Relaxed structures from a DFT study of a free-standing (010) film of 2 cation layers cut from antipolar orthorhombic (Pbca) Hf0.5Zr0.5O2; indexed on a 10.0 × 5.2 × 5.1 Å cell, Hf and Zr in alternate planes, bare

They can include metastable forms, forms that only their symmetry keeps from distorting, and reference structures, such as a clean host or a free molecule. Many lattices were held, and may come from another functional. Learned potentials proposed many of the starting structures, and made any amorphous part.

A film (4 Hf, 16 O and 4 Zr atoms), relaxed in r2SCAN+rVV10:
24
Lattice="5.0634 0 0 0 10.0227 0 0 0 18.5" pbc="T T F"
O 2.59 2.576 6.996
O 4.978 4.816 6.996
O 4.98 7.587 6.996
O 2.595 9.828 6.996
Zr 3.785 3.694 8.02
Zr 3.786 8.705 8.021
Hf 1.803 1.189 8.159
Hf 0.705 6.2 8.159
O 0.205 2.432 8.821
O 2.301 4.956 8.822
O 2.302 7.444 8.821
O 0.207 9.967 8.822
O 2.718 2.43 9.675
O 4.852 4.959 9.675
O 4.852 7.441 9.676
O 2.72 9.97 9.676
Zr 4.344 1.188 10.403
Hf 1.253 3.694 10.411
Zr 3.228 6.199 10.403
Hf 1.254 8.706 10.411
O 0.085 2.597 11.503
O 2.421 4.793 11.504
O 2.422 7.608 11.503
O 0.088 9.805 11.503
